Relaxed point defects in PtN2 (Pa-3)

Each is one defect in a periodic cell, named by the atoms that it adds and removes. Nearby atoms may have rearranged, and its site needn't be the most stable one. Unless it was free, the lattice is the bulk crystal's, which may come from another functional.

One interstitial Li atom (LiN64Pt32), relaxed in r2SCAN with the lattice free:
97
Lattice="9.6741 0.0129 0.0129 0.013 9.6741 0.013 0.0129 0.0129 9.6741" pbc="T T T"
N 4.448 2.033 0.404
N 9.248 2.028 0.396
N 7.669 4.437 0.411
N 2.846 4.457 0.407
N 9.258 6.842 0.417
N 4.431 6.859 0.412
N 2.847 9.257 0.412
N 7.636 9.258 0.398
Li 1.105 1.108 1.091
N 6.858 2.027 2.004
N 5.26 4.447 2.008
N 0.417 4.451 2.016
N 2.018 6.86 2.01
N 6.853 6.861 2.011
N 0.409 9.251 2.012
N 5.267 9.277 2.013
N 2.084 2.086 2.07
Pt 7.257 0.016 2.409
Pt 4.86 2.443 2.422
Pt 2.436 4.863 2.427
Pt 7.261 4.859 2.421
Pt 4.852 7.268 2.421
Pt 9.681 7.271 2.429
Pt 9.66 2.482 2.465
Pt 2.479 9.663 2.466
N 4.454 0.424 2.832
N 9.254 0.429 2.833
N 7.658 2.853 2.833
N 4.443 5.266 2.831
N 9.269 5.279 2.842
N 2.847 7.661 2.837
N 7.675 7.681 2.829
N 2.876 2.879 2.862
N 2.03 0.42 4.435
N 6.856 0.428 4.418
N 0.421 2.849 4.44
N 5.263 2.847 4.429
N 2.022 5.262 4.431
N 6.857 5.267 4.43
N 0.425 7.672 4.42
N 5.263 7.68 4.43
Pt 4.851 0.013 4.835
Pt 2.44 2.439 4.847
Pt 7.266 2.438 4.838
Pt 4.853 4.855 4.839
Pt 2.435 7.264 4.842
Pt 7.269 7.272 4.838
Pt 0.022 9.679 4.83
Pt 9.684 4.864 4.85
N 4.445 2.024 5.246
N 2.845 4.446 5.249
N 7.677 4.447 5.249
N 9.276 6.868 5.25
N 7.686 9.279 5.244
N 9.275 2.029 5.253
N 4.443 6.86 5.25
N 2.856 9.272 5.263
N 2.024 2.02 6.844
N 6.859 2.027 6.84
N 0.425 4.434 6.842
N 5.264 4.446 6.843
N 2.024 6.856 6.845
N 6.857 6.86 6.843
N 0.431 9.261 6.825
N 5.264 9.279 6.852
Pt 0.013 2.426 7.244
Pt 4.856 2.438 7.248
Pt 7.267 9.689 7.247
Pt 2.435 4.855 7.252
Pt 7.269 4.854 7.255
Pt 4.851 7.272 7.256
Pt 9.686 7.264 7.253
Pt 2.443 9.683 7.255
N 9.255 0.415 7.622
N 2.851 2.849 7.644
N 4.434 0.428 7.655
N 7.679 2.845 7.661
N 4.444 5.265 7.663
N 9.276 5.261 7.673
N 2.843 7.677 7.665
N 7.675 7.678 7.661
N 2.025 0.412 9.235
N 6.839 0.433 9.245
N 0.426 2.85 9.241
N 0.412 7.639 9.242
N 5.277 2.858 9.255
N 2.026 5.269 9.261
N 6.866 5.266 9.262
N 5.258 7.689 9.262
Pt 2.479 2.482 9.646
Pt 9.619 9.621 9.605
Pt 4.843 0.025 9.663
Pt 7.268 2.446 9.667
Pt 4.861 4.867 9.671
Pt 9.689 4.859 9.683
Pt 2.436 7.273 9.674
Pt 7.261 7.27 9.672
